Relaxed point defects in CaSrTiO4 (Pbcm)

Each is one defect in a periodic cell, named by the atoms that it adds and removes. Nearby atoms may have rearranged, and its site needn't be the most stable one. Unless it was free, the lattice is the bulk crystal's, which may come from another functional.

O in place of one Sr atom (Ca16O65Sr15Ti16, charge -1, atomic moments summing to 0.9 μB), loosely relaxed in r2SCAN:
112
Lattice="0 -10.9955 0 12.1597 0 0 0 -5.4977 10.8897" pbc="T T T"
O 9.339 -9.641 0.011
O 9.266 -4.13 0.013
O 2.649 -1.394 0.024
O 9.033 -1.382 0.009
O 11.261 -8.001 1.119
O 4.848 -5.39 1.243
O 11.172 -2.544 1.17
O 4.853 -11.26 1.275
Ca 10.942 -11.124 1.288
Sr 7.318 -10.9 1.35
Sr 7.322 -5.6 1.349
Ca 10.952 -5.598 1.254
Ti 2.944 -10.966 1.377
Ti 9.328 -8.266 1.399
Ti 2.934 -5.572 1.353
Sr 4.75 -2.774 1.38
Ti 9.229 -2.762 1.377
O 7.434 -8.347 1.47
Ca 1.228 -2.875 1.487
O 7.254 -2.896 1.457
O 0.966 -10.785 1.612
Ca 1.284 -8.353 1.551
O 0.972 -5.274 1.604
O 2.841 -12.375 2.747
O 9.232 -12.357 2.72
O 9.335 -6.855 2.727
O 3.053 -4.112 2.746
O 3.094 -9.644 2.77
O 9.567 -9.613 2.753
O 2.886 -6.829 2.78
O 9.475 -4.108 2.754
Ca 1.226 -10.864 4.028
O 7.248 -10.846 3.962
O 0.993 -8.433 3.972
Sr 7.339 -8.249 4.023
Ca 1.236 -5.429 4.006
O 7.248 -5.41 3.956
O 0.962 -2.968 4.011
Sr 4.774 -11.011 4.076
Ti 9.257 -10.991 4.084
Ti 3.018 -8.246 4.063
Sr 4.768 -5.523 4.069
Ti 9.267 -5.5 4.084
Ti 2.893 -2.75 4.066
Sr 7.382 -2.78 4.051
Ca 10.947 -8.131 4.215
Ca 10.91 -2.653 4.186
O 4.926 -2.636 4.157
O 11.165 -11.241 4.317
O 4.904 -8.116 4.356
O 11.177 -5.696 4.356
O 9.018 -12.379 5.44
O 9.018 -6.89 5.436
O 2.737 -12.367 5.459
O 2.931 -9.62 5.465
O 9.249 -9.632 5.462
O 2.707 -6.853 5.486
O 2.95 -4.108 5.471
O 9.237 -4.139 5.468
O 11.147 -13.531 6.624
O 11.156 -8.021 6.643
Sr 4.763 -13.717 6.735
Ca 10.912 -11.103 6.75
O 4.926 -5.598 6.728
Ca 1.207 -13.841 6.769
Ti 9.219 -13.752 6.807
O 4.909 -11.104 6.755
Ti 2.905 -10.997 6.802
Sr 7.369 -10.985 6.833
Ca 1.232 -8.348 6.824
Ti 9.216 -8.249 6.804
Ca 10.938 -5.589 6.761
Ti 2.932 -5.499 6.804
Sr 7.374 -5.489 6.829
O 7.242 -13.871 6.902
O 7.23 -8.368 6.932
Sr 4.757 -8.22 6.854
O 0.967 -10.785 6.959
O 1.008 -5.242 7.03
O 3.201 -15.056 8.218
O 9.447 -15.105 8.2
O 2.834 -12.367 8.192
O 9.216 -12.363 8.17
O 3.062 -9.607 8.173
O 9.425 -9.612 8.178
O 9.211 -6.863 8.164
O 2.914 -6.832 8.205
O 0.898 -14.014 9.231
O 5.139 -13.345 9.305
O 0.948 -8.399 9.276
Ca 1.223 -10.828 9.421
Ca 1.213 -5.512 9.441
Ti 2.657 -13.763 9.533
Ti 9.234 -10.985 9.538
O 7.238 -10.873 9.471
Sr 7.375 -8.258 9.545
Ti 9.266 -5.519 9.542
O 7.241 -5.384 9.466
Sr 7.504 -13.814 9.576
Ca 10.898 -13.606 9.617
Sr 4.74 -10.878 9.557
Ti 2.856 -8.229 9.562
O 4.898 -8.163 9.636
Ca 10.906 -8.175 9.599
Sr 4.761 -5.555 9.578
O 11.183 -11.169 9.662
O 11.171 -5.771 9.693
O 4.987 -14.031 10.476
O 2.747 -15.175 10.845
O 2.58 -12.355 10.851
O 9.114 -12.37 10.879
O 2.822 -9.613 10.883

O in place of one Sr atom (Ca16O65Sr15Ti16, charge -3, atomic moments summing to 0.9 μB), loosely relaxed in r2SCAN:
112
Lattice="0 -10.9955 0 12.1597 0 0 0 -5.4977 10.8897" pbc="T T T"
O 2.834 -4.107 0.036
O 2.613 -1.391 0.03
O 9.064 -6.805 0.095
O 9.059 -1.307 0.109
O 11.23 -8.022 1.128
Ca 10.95 -5.644 1.246
O 11.201 -2.484 1.226
O 4.86 -11.275 1.27
Ca 10.953 -11.105 1.275
O 4.877 -5.4 1.314
Ti 2.935 -10.966 1.378
Sr 7.326 -10.946 1.389
Ti 9.294 -8.279 1.419
Ti 2.947 -5.554 1.39
Sr 7.338 -5.522 1.419
Sr 4.75 -2.786 1.398
Ti 9.282 -2.765 1.401
O 7.392 -8.409 1.49
Ca 1.29 -8.347 1.484
Ca 1.239 -2.881 1.51
O 7.273 -2.891 1.46
O 0.963 -10.771 1.625
O 0.965 -5.291 1.597
O 9.466 -4.243 2.649
O 9.541 -9.735 2.666
O 2.843 -12.375 2.758
O 3.105 -9.643 2.761
O 9.293 -6.981 2.822
O 2.891 -6.817 2.798
O 3.045 -4.106 2.753
O 9.252 -1.477 2.85
O 7.237 -10.881 3.932
O 0.966 -8.424 3.855
Sr 4.768 -10.991 4.047
Ca 1.222 -10.852 4.012
Ca 1.23 -5.441 4.006
O 7.248 -5.431 3.997
O 0.948 -2.971 3.973
Ti 9.219 -10.997 4.126
Ti 2.973 -8.256 4.08
Sr 7.312 -8.243 4.05
Sr 4.757 -5.519 4.094
Ti 9.296 -5.511 4.11
Sr 7.384 -2.805 4.094
Ti 2.884 -2.749 4.102
Ca 10.939 -8.2 4.21
O 4.912 -2.638 4.163
O 11.189 -5.805 4.318
Ca 10.933 -2.597 4.256
O 11.158 -11.183 4.381
O 4.875 -8.126 4.372
O 9.173 -9.535 5.366
O 2.911 -4.157 5.441
O 9.396 -4.078 5.352
O 2.713 -12.394 5.482
O 2.767 -9.607 5.452
O 2.661 -6.888 5.487
O 9.023 -6.827 5.536
O 9.003 -12.29 5.552
O 4.843 -10.876 6.517
O 7.306 -14.095 6.628
O 11.142 -8.088 6.645
O 11.139 -13.494 6.706
O 4.893 -5.619 6.743
Ca 10.906 -5.649 6.734
Sr 4.781 -13.795 6.799
Ti 9.162 -13.775 6.848
Ca 10.92 -11.126 6.8
Ti 2.942 -10.998 6.812
Ti 9.188 -8.288 6.836
Ti 2.869 -5.513 6.815
Ca 1.222 -13.827 6.926
Sr 7.267 -11.02 6.949
Ca 1.22 -8.386 6.894
Sr 4.733 -8.245 6.873
Sr 7.35 -5.551 6.856
O 0.97 -10.831 7.039
O 7.21 -8.354 6.975
O 0.935 -5.288 6.998
O 9.404 -9.743 8.08
O 9.421 -4.243 8.099
O 2.972 -12.367 8.188
O 3.087 -9.63 8.204
O 2.859 -6.864 8.205
O 3.034 -4.127 8.153
O 9.056 -12.483 8.284
O 9.231 -6.975 8.266
O 5.956 -12.51 8.367
O 0.968 -13.923 9.315
O 0.945 -8.486 9.302
Ca 1.233 -10.92 9.433
Ca 1.228 -5.378 9.438
O 7.231 -5.424 9.493
Ti 2.925 -13.743 9.591
Ca 10.92 -13.607 9.6
Sr 4.768 -10.974 9.641
Ti 9.177 -10.984 9.578
Ti 2.856 -8.245 9.588
Sr 7.353 -8.177 9.629
Ca 10.929 -8.167 9.611
Sr 4.723 -5.491 9.573
Ti 9.269 -5.504 9.555
O 4.832 -13.886 9.669
Sr 7.296 -13.831 9.748
O 11.16 -11.23 9.655
O 7.304 -10.627 9.672
O 4.874 -8.124 9.665
O 11.182 -5.76 9.709
O 9.333 -15.081 10.826
O 2.8 -15.186 10.862
O 2.668 -12.332 10.883
O 9.406 -9.535 10.851

O in place of one Ca atom (Ca15O65Sr16Ti16, charge +2), loosely relaxed in r2SCAN:
112
Lattice="0 -10.9955 0 12.1597 0 0 0 -5.4977 10.8897" pbc="T T T"
O 9.273 -9.64 0.038
O 9.25 -6.979 0.037
O 9.361 -4.163 0.012
O 2.895 -4.085 0.02
O 2.516 -1.313 0.046
O 11.709 -8.332 1.061
Ca 10.766 -11.129 1.232
O 11.193 -2.451 1.199
O 4.888 -11.209 1.31
Sr 4.649 -8.133 1.338
O 4.908 -5.572 1.314
Ca 10.938 -5.619 1.257
Sr 7.335 -11.112 1.351
Ti 3.072 -10.963 1.355
O 0.753 -10.197 1.425
Ti 8.985 -8.304 1.374
Ti 2.784 -5.523 1.355
Sr 7.391 -5.447 1.355
O 7.273 -2.879 1.412
Sr 4.775 -2.849 1.355
Ti 9.284 -2.788 1.353
O 7.176 -8.362 1.461
O 0.943 -5.206 1.547
Ca 1.241 -2.869 1.454
O 0.647 -8.837 1.647
O 2.635 -12.287 2.703
O 3.086 -9.654 2.747
O 9.521 -9.605 2.684
O 9.364 -6.934 2.667
O 3.043 -4.075 2.706
O 9.502 -4.143 2.709
O 9.204 -1.374 2.7
O 2.875 -6.805 2.786
O 7.275 -10.846 3.97
Ti 2.909 -8.229 4.045
Sr 4.768 -5.494 4.043
O 7.296 -5.448 3.961
O 4.907 -2.572 4.037
Sr 4.792 -10.991 4.134
Ti 9.253 -10.992 4.067
O 4.911 -8.132 4.142
Ti 9.297 -5.514 4.065
Ca 1.241 -5.379 4.07
O 0.977 -2.977 4.065
Sr 7.387 -2.786 4.051
Ti 2.906 -2.724 4.065
O 11.193 -11.204 4.209
Ca 1.279 -10.89 4.223
Sr 7.353 -8.251 4.159
Ca 10.936 -8.177 4.23
Ca 10.94 -2.628 4.153
O 1.007 -8.516 4.27
O 11.191 -5.768 4.273
O 2.815 -12.353 5.449
O 9.086 -12.368 5.416
O 9.303 -9.631 5.447
O 9.083 -6.896 5.44
O 3.01 -4.105 5.417
O 9.31 -4.137 5.416
O 3.036 -9.607 5.468
O 2.792 -6.867 5.46
O 11.165 -13.525 6.692
Ca 10.944 -11.099 6.736
O 11.16 -8.035 6.719
Ca 10.94 -5.598 6.736
O 7.248 -13.853 6.823
Ca 1.261 -13.818 6.796
Ti 9.244 -13.755 6.776
Sr 4.761 -13.714 6.79
O 4.967 -11.084 6.755
Ti 2.985 -10.986 6.833
Sr 7.409 -10.977 6.825
Ca 1.25 -8.343 6.839
Ti 9.246 -8.255 6.816
Sr 4.752 -8.203 6.816
O 4.939 -5.586 6.759
Ti 2.926 -5.486 6.78
Sr 7.394 -5.478 6.781
O 1.017 -10.786 6.865
O 7.243 -8.372 6.876
O 1.002 -5.263 6.887
O 3.092 -15.085 8.131
O 9.398 -4.128 8.149
O 9.193 -12.385 8.156
O 2.898 -12.346 8.168
O 3.093 -9.599 8.187
O 9.42 -9.646 8.185
O 9.184 -6.875 8.169
O 2.865 -6.827 8.192
O 1.007 -13.975 9.234
O 0.972 -8.485 9.309
Sr 7.367 -13.753 9.448
Ca 10.946 -13.699 9.441
Ca 1.248 -10.883 9.397
Ca 1.243 -5.363 9.387
Ti 9.281 -11.011 9.509
Sr 7.372 -8.292 9.526
Sr 4.775 -5.485 9.46
Ti 9.208 -5.5 9.496
O 7.243 -5.376 9.478
Ti 2.868 -13.729 9.553
O 4.919 -13.635 9.592
O 11.2 -11.271 9.639
Sr 4.758 -11.006 9.573
O 7.289 -10.964 9.562
Ti 2.868 -8.207 9.553
Ca 10.945 -8.116 9.56
O 4.877 -8.085 9.66
O 11.161 -5.674 9.66
O 3.005 -15.176 10.839
O 2.772 -12.299 10.834
O 9.068 -6.896 10.868

O in place of one Ca atom (Ca15O65Sr16Ti16, charge -2), loosely relaxed in r2SCAN:
112
Lattice="0 -10.9955 0 12.1597 0 0 0 -5.4977 10.8897" pbc="T T T"
O 9.019 -6.846 0.003
O 2.971 -4.073 0.018
O 9.052 -1.327 0.018
O 0.909 -10.369 0.91
O 11.153 -2.579 1.128
Ca 10.881 -11.099 1.223
O 4.869 -11.042 1.294
O 11.063 -7.917 1.344
O 4.924 -5.611 1.313
Ca 10.977 -5.577 1.335
Ti 9.257 -2.751 1.349
Sr 4.767 -2.722 1.339
Sr 7.347 -10.96 1.37
Ti 2.845 -10.92 1.357
O 7.185 -8.392 1.404
Sr 4.691 -8.223 1.372
Ti 9.213 -8.225 1.36
Ti 2.848 -5.514 1.36
Sr 7.366 -5.462 1.384
Ca 1.248 -2.812 1.436
O 7.24 -2.828 1.435
O 1.002 -5.132 1.526
O 0.886 -11.424 1.932
O 9.42 -9.647 2.696
O 3.128 -4.117 2.735
O 9.417 -4.123 2.701
O 3.067 -1.403 2.709
O 9.273 -1.379 2.731
O 2.949 -9.679 2.777
O 9.072 -6.876 2.757
O 2.844 -6.826 2.771
Ca 10.994 -8.133 3.886
O 1.015 -2.912 3.928
O 7.262 -10.87 4.016
Ca 1.263 -5.327 4.035
Sr 4.779 -10.963 4.058
Ti 9.268 -10.983 4.078
Sr 7.368 -8.259 4.084
Ti 2.824 -8.226 4.051
O 4.916 -8.155 4.078
O 11.192 -5.746 4.072
Sr 4.773 -5.515 4.073
Ti 9.264 -5.491 4.078
O 7.251 -5.345 4.082
Sr 7.406 -2.753 4.088
Ti 2.995 -2.713 4.052
Ca 1.246 -10.883 4.235
O 4.979 -2.655 4.215
Ca 10.956 -2.612 4.16
O 11.172 -11.195 4.306
O 0.977 -8.491 4.354
O 2.784 -12.351 5.438
O 9.328 -9.572 5.421
O 2.971 -4.112 5.434
O 9.361 -4.107 5.427
O 9.058 -12.343 5.459
O 3.063 -9.615 5.469
O 2.824 -6.857 5.453
O 9.142 -6.839 5.466
O 11.206 -13.481 6.593
Ca 10.94 -11.084 6.733
Ca 1.28 -13.814 6.845
Sr 4.798 -13.731 6.837
Ti 9.29 -13.734 6.821
O 4.968 -11.124 6.755
Ti 2.998 -10.98 6.814
Sr 7.402 -10.963 6.817
O 7.239 -8.36 6.826
Ca 1.249 -8.332 6.815
Sr 4.768 -8.203 6.774
Ti 9.277 -8.238 6.788
O 4.948 -5.602 6.758
Ca 10.933 -5.602 6.798
Ti 2.937 -5.47 6.792
Sr 7.391 -5.461 6.788
O 7.286 -13.867 6.872
O 1.004 -10.754 6.895
O 11.167 -7.98 6.886
O 0.985 -5.268 6.873
O 2.88 -12.352 8.138
O 9.414 -9.642 8.148
O 3.092 -4.109 8.139
O 9.469 -4.124 8.146
O 9.265 -12.376 8.185
O 3.12 -9.611 8.182
O 2.854 -6.85 8.165
O 9.1 -6.867 8.181
O 0.997 -13.954 9.244
Ca 1.258 -10.878 9.415
O 7.244 -10.873 9.434
O 0.993 -8.494 9.364
Ca 1.234 -5.368 9.405
Sr 7.368 -13.732 9.521
O 4.935 -13.564 9.531
Ti 9.249 -10.987 9.534
Sr 7.374 -8.262 9.503
Ti 2.898 -8.217 9.542
Ca 10.938 -8.157 9.522
Sr 4.769 -5.47 9.521
Ti 9.221 -5.488 9.508
O 7.244 -5.314 9.476
Ti 2.876 -13.726 9.575
Sr 4.772 -11.007 9.559
O 4.919 -8.069 9.606
O 11.161 -5.771 9.576
O 11.188 -11.195 9.733
Ca 11.012 -13.616 9.762
O 3.108 -15.112 10.814
O 2.779 -12.274 10.816
O 9.34 -15.089 10.868
O 9.234 -9.597 10.863
O 2.671 -6.832 10.885

O in place of one Ca atom (Ca15O65Sr16Ti16, charge -4), loosely relaxed in r2SCAN:
112
Lattice="0 -10.9955 0 12.1597 0 0 0 -5.4977 10.8897" pbc="T T T"
O 9.372 -9.639 0.017
O 9.304 -4.144 0.031
O 3.189 -1.44 0.001
O 1.079 -0.424 0.721
O 1.027 -5.131 1.09
O 10.978 -7.782 1.153
Ca 1.29 -2.751 1.164
Ca 11.108 -10.962 1.271
Ti 2.749 -10.946 1.32
O 7.167 -8.382 1.314
Ti 9.178 -8.222 1.322
Ti 2.847 -5.509 1.341
Ca 10.981 -5.468 1.287
O 7.239 -2.757 1.348
O 4.91 -11.013 1.442
Sr 7.391 -10.972 1.412
Sr 4.678 -8.254 1.352
O 4.94 -5.584 1.393
Sr 7.365 -5.442 1.353
Sr 4.784 -2.693 1.41
Ti 9.29 -2.719 1.367
O 11.192 -2.708 1.403
O 2.676 -12.332 2.747
O 9.249 -12.308 2.696
O 12.158 -9.931 2.748
O 2.886 -9.611 2.728
O 9.035 -6.822 2.677
O 2.954 -4.058 2.671
O 9.321 -9.559 2.766
O 2.822 -6.748 2.778
O 9.215 -4.055 2.762
Ca 11.267 -8.182 3.485
O 11.201 -5.575 3.774
Sr 4.734 -10.969 4.018
Ti 2.858 -8.225 4.035
O 4.94 -8.181 3.992
Sr 4.785 -5.526 4.006
Ti 9.302 -5.525 4.046
O 4.909 -2.599 4.014
Ti 9.365 -11.008 4.11
O 7.25 -10.871 4.088
Sr 7.422 -8.28 4.067
O 7.24 -5.397 4.146
Sr 7.363 -2.751 4.063
Ca 10.935 -2.789 4.116
Ti 2.861 -2.731 4.059
Ca 1.107 -10.881 4.227
Ca 1.27 -5.481 4.271
O 0.993 -3.044 4.303
O 1.075 -7.973 4.544
O 11.082 -11.541 4.582
O 8.936 -12.449 5.436
O 3.014 -9.622 5.411
O 9.316 -6.88 5.405
O 3.137 -4.14 5.414
O 2.818 -12.385 5.475
O 9.415 -9.668 5.521
O 3.121 -6.839 5.483
O 9.408 -4.181 5.481
Sr 4.817 -8.257 6.741
O 7.283 -8.318 6.7
Sr 7.413 -5.501 6.745
O 1.016 -5.344 6.704
Ca 1.237 -13.894 6.799
O 7.196 -13.944 6.831
Sr 4.762 -13.688 6.812
Ti 9.208 -13.738 6.792
O 11.133 -13.556 6.844
O 4.936 -11.079 6.787
Ti 2.907 -10.975 6.797
Sr 7.383 -10.928 6.751
O 0.979 -10.712 6.848
Ti 9.344 -8.241 6.77
Ti 3.082 -5.49 6.796
Ca 10.931 -11.137 6.884
Ca 1.279 -8.241 6.851
O 5.015 -5.566 6.927
Ca 10.928 -5.565 6.934
O 11.199 -7.979 7.1
O 3.049 -15.081 8.116
O 9.092 -12.318 8.12
O 3.046 -9.593 8.132
O 9.06 -6.815 8.129
O 9.284 -15.076 8.213
O 2.817 -12.325 8.164
O 9.32 -9.564 8.205
O 2.839 -6.83 8.179
O 0.972 -13.977 9.256
O 5.026 -8.162 9.333
O 11.17 -5.676 9.371
Ca 1.263 -5.425 9.389
Sr 7.339 -13.784 9.5
O 4.918 -13.647 9.496
O 11.148 -11.189 9.519
Sr 4.771 -11.041 9.511
Ti 9.173 -10.981 9.52
Ca 1.253 -10.812 9.526
O 7.197 -10.798 9.468
Ti 3.079 -8.221 9.532
Sr 7.42 -8.227 9.499
Ca 10.961 -8.119 9.494
Ti 9.222 -5.484 9.521
Ti 2.815 -13.729 9.555
Ca 10.95 -13.598 9.623
O 1.058 -8.401 9.586
Sr 4.797 -5.46 9.564
O 7.247 -5.392 9.62
O 2.996 -15.16 10.809
O 8.94 -12.365 10.8
O 2.867 -12.325 10.83
O 3.166 -9.611 10.84
O 9.236 -6.898 10.851

O in place of one Ca atom (Ca15O65Sr16Ti16, charge +1, atomic moments summing to 0.9 μB), loosely relaxed in r2SCAN:
112
Lattice="0 -10.9955 0 12.1597 0 0 0 -5.4977 10.8897" pbc="T T T"
O 9.267 -9.641 0.041
O 9.241 -6.979 0.038
O 9.36 -4.164 0.017
O 2.89 -4.083 0.022
O 2.519 -1.317 0.045
O 11.668 -8.328 1.055
Ca 10.761 -11.123 1.23
O 11.198 -2.452 1.197
O 4.883 -11.212 1.319
O 4.914 -5.566 1.317
Ca 10.941 -5.621 1.25
Sr 7.379 -5.456 1.346
Sr 7.342 -11.118 1.353
Ti 3.06 -10.959 1.354
O 0.74 -10.225 1.376
Ti 8.982 -8.305 1.378
Sr 4.634 -8.127 1.351
Ti 2.779 -5.533 1.358
Sr 4.768 -2.862 1.353
O 7.275 -2.885 1.419
Ti 9.29 -2.784 1.354
O 0.671 -8.841 1.512
O 7.176 -8.362 1.469
Ca 1.248 -2.877 1.452
O 0.937 -5.208 1.553
O 2.614 -12.292 2.7
O 9.506 -9.604 2.694
O 9.366 -6.93 2.668
O 3.04 -4.076 2.709
O 9.505 -4.143 2.708
O 9.207 -1.374 2.702
O 3.061 -9.657 2.751
O 2.864 -6.802 2.791
O 7.298 -5.432 3.947
O 7.276 -10.849 3.969
Sr 4.764 -5.524 4.044
O 4.902 -2.554 4.03
Sr 4.793 -10.964 4.14
Ti 9.259 -10.994 4.074
Ti 2.863 -8.233 4.063
O 4.928 -8.136 4.114
Ti 9.29 -5.516 4.069
Ca 1.242 -5.38 4.084
O 0.972 -2.987 4.074
Sr 7.376 -2.772 4.062
Ti 2.907 -2.725 4.064
O 11.188 -11.22 4.225
Ca 1.275 -10.873 4.229
Sr 7.339 -8.255 4.164
Ca 10.949 -8.172 4.237
Ca 10.938 -2.633 4.166
O 1.005 -8.494 4.319
O 11.186 -5.761 4.285
O 9.075 -12.375 5.421
O 2.811 -12.35 5.442
O 9.071 -6.898 5.436
O 3.022 -4.101 5.422
O 9.3 -4.137 5.421
O 3.065 -9.619 5.473
O 9.31 -9.631 5.451
O 2.826 -6.858 5.464
O 11.165 -13.528 6.687
Ca 10.946 -11.102 6.733
O 11.153 -8.018 6.728
Ca 10.948 -5.592 6.732
O 7.254 -13.868 6.842
Ca 1.269 -13.821 6.805
Ti 9.243 -13.754 6.779
Sr 4.772 -13.714 6.807
O 4.973 -11.118 6.778
Ti 2.99 -10.975 6.822
Sr 7.4 -10.992 6.819
Ca 1.255 -8.334 6.818
Ti 9.248 -8.251 6.813
Sr 4.765 -8.204 6.792
O 4.961 -5.601 6.758
Ti 2.953 -5.479 6.787
Sr 7.386 -5.488 6.781
O 1.01 -10.785 6.867
O 7.248 -8.393 6.885
O 1.007 -5.271 6.884
O 3.11 -15.092 8.133
O 9.202 -12.382 8.157
O 2.898 -12.348 8.164
O 3.103 -9.602 8.188
O 9.419 -9.642 8.188
O 9.17 -6.873 8.17
O 2.878 -6.829 8.194
O 9.4 -4.127 8.157
O 1.006 -13.967 9.218
O 0.97 -8.478 9.303
Ca 1.253 -10.882 9.38
Ca 1.249 -5.362 9.378
Ti 2.859 -13.733 9.542
Sr 7.359 -13.736 9.455
Ca 10.958 -13.694 9.451
Ti 9.287 -11.01 9.509
Sr 7.365 -8.279 9.528
Sr 4.781 -5.472 9.459
Ti 9.207 -5.501 9.498
O 7.243 -5.362 9.478
O 4.931 -13.624 9.591
O 11.2 -11.266 9.644
Sr 4.756 -11.025 9.582
O 7.294 -10.948 9.557
Ti 2.869 -8.213 9.553
Ca 10.945 -8.11 9.556
O 4.883 -8.079 9.662
O 11.156 -5.678 9.653
O 3.016 -15.17 10.839
O 2.772 -12.294 10.833
O 9.067 -6.896 10.869

O in place of one Ca atom (Ca15O65Sr16Ti16, charge -1, atomic moments summing to 0.9 μB), loosely relaxed in r2SCAN:
112
Lattice="0 -10.9955 0 12.1597 0 0 0 -5.4977 10.8897" pbc="T T T"
O 9.044 -6.835 0.019
O 2.924 -4.051 0.039
O 2.57 -1.296 0.018
O 9.035 -1.324 0.019
O 0.831 -10.241 1.057
O 11.162 -2.527 1.129
Ca 10.775 -11.102 1.187
O 4.916 -11.1 1.268
O 11.066 -7.993 1.314
O 4.916 -5.574 1.309
Ca 10.974 -5.637 1.308
Ti 9.267 -2.764 1.344
Sr 7.379 -10.962 1.369
Ti 3.074 -10.939 1.358
O 7.18 -8.374 1.413
Ti 9.213 -8.235 1.354
Sr 4.703 -8.148 1.361
Ti 2.815 -5.513 1.365
Sr 7.375 -5.474 1.376
O 7.253 -2.86 1.442
Sr 4.788 -2.812 1.361
Ca 1.236 -2.807 1.474
O 0.981 -5.145 1.561
O 0.754 -11.253 1.97
O 9.388 -9.675 2.667
O 9.46 -4.157 2.671
O 3.002 -1.407 2.671
O 9.257 -1.402 2.744
O 3.021 -9.697 2.767
O 9.123 -6.897 2.76
O 2.856 -6.829 2.767
O 3.107 -4.124 2.751
Ca 10.993 -8.17 3.939
O 1.015 -2.888 3.949
O 7.253 -10.883 4.014
Ti 2.847 -8.228 4.05
Ca 1.257 -5.338 4.043
O 7.257 -5.346 4.037
Sr 4.797 -10.981 4.137
Ti 9.258 -10.987 4.08
Sr 7.37 -8.256 4.082
O 4.919 -8.152 4.095
Sr 4.776 -5.524 4.076
Ti 9.263 -5.494 4.069
Ti 2.984 -2.722 4.068
Sr 7.41 -2.748 4.09
O 11.196 -5.764 4.167
O 4.967 -2.629 4.174
Ca 10.947 -2.606 4.164
O 11.18 -11.176 4.294
Ca 1.27 -10.889 4.293
O 1.007 -8.513 4.33
O 2.811 -12.342 5.439
O 9.314 -9.561 5.391
O 2.818 -6.85 5.445
O 2.975 -4.1 5.436
O 9.342 -4.087 5.395
O 9.072 -12.329 5.47
O 3.075 -9.613 5.482
O 9.1 -6.829 5.477
O 11.202 -13.488 6.588
Ca 10.937 -11.088 6.727
Ca 10.939 -5.606 6.705
Ca 1.273 -13.805 6.843
Sr 4.796 -13.724 6.83
Ti 9.29 -13.74 6.813
O 4.971 -11.125 6.777
Ti 3.004 -10.968 6.834
Sr 7.409 -10.97 6.828
Ca 1.247 -8.327 6.81
Sr 4.773 -8.196 6.78
Ti 9.273 -8.242 6.78
O 11.168 -7.992 6.8
O 4.949 -5.593 6.754
Ti 2.935 -5.471 6.789
Sr 7.397 -5.461 6.781
O 7.282 -13.862 6.874
O 1.012 -10.769 6.883
O 7.24 -8.371 6.858
O 0.992 -5.268 6.882
O 3.097 -15.096 8.135
O 2.884 -12.355 8.148
O 9.433 -9.672 8.118
O 9.481 -4.161 8.105
O 9.265 -12.407 8.201
O 3.118 -9.608 8.199
O 9.15 -6.899 8.194
O 2.869 -6.839 8.171
O 1.005 -13.961 9.244
O 0.989 -8.481 9.318
Ca 1.252 -10.864 9.401
O 7.253 -10.879 9.437
Ca 1.234 -5.356 9.37
O 7.245 -5.332 9.428
Sr 7.372 -13.727 9.524
Ti 9.26 -10.988 9.526
Sr 7.373 -8.256 9.509
Ca 10.94 -8.143 9.529
Sr 4.793 -5.461 9.459
Ti 9.225 -5.49 9.48
Ti 2.87 -13.716 9.564
O 4.925 -13.587 9.559
Sr 4.772 -11.004 9.574
Ti 2.882 -8.197 9.561
O 4.893 -8.055 9.645
O 11.168 -5.738 9.643
Ca 10.997 -13.631 9.735
O 11.199 -11.212 9.725
O 3.08 -15.145 10.816
O 9.286 -15.079 10.835
O 2.775 -12.263 10.813
O 9.264 -9.58 10.834
